Relaxed surfaces of NiGa (Pm-3m)

Miller indices refer to the conventional cell with roughly a = 2.9 Å. A slab's termination, or an adsorbate's site, needn't be the most stable one. Unless it was free, the lattice is the bulk crystal's, which may come from another functional.

A (110) slab with H added as an adsorbate (Ga8HNi8), relaxed in RPBE with the first 8 atoms held:
17
Lattice="2.9452 4.1652 0 -2.9452 4.1652 0 0 0 20.2277" pbc="T T F"
Ga -1.473 2.083 5.579
Ga 1.473 2.083 5.579
Ni 0 0 5.827
Ni 0 4.165 5.827
Ga -1.473 4.165 7.785
Ga 1.473 4.165 7.785
Ni 0 2.083 7.897
Ni 0 6.248 7.897
Ni -2.94 4.157 9.886
Ni -0.006 4.157 9.886
Ga -1.473 6.243 9.907
Ga 1.473 6.235 9.97
Ni 0.138 2.078 11.976
Ni -0.138 6.243 11.976
Ga -1.473 4.027 12.123
Ga 1.473 4.282 12.118
H -1.473 6.149 12.99

A (110) slab with H added as an adsorbate (Ga8HNi8), relaxed in RPBE with the first 8 atoms held:
17
Lattice="2.9452 4.1652 0 -2.9452 4.1652 0 0 0 20.2277" pbc="T T F"
Ga -1.473 2.083 5.579
Ga 1.473 2.083 5.579
Ni 0 0 5.827
Ni 0 4.165 5.827
Ga -1.473 4.165 7.785
Ga 1.473 4.165 7.785
Ni 0 2.083 7.897
Ni 0 6.248 7.897
Ga -1.446 2.078 9.942
Ga 1.446 2.078 9.942
Ni 0 4.171 9.852
Ni 0 8.314 9.897
Ni 0 6.177 11.847
Ni 0 2.034 12.037
Ga -1.474 4.111 12.151
Ga 1.474 4.111 12.151
H 0 2.787 13.361
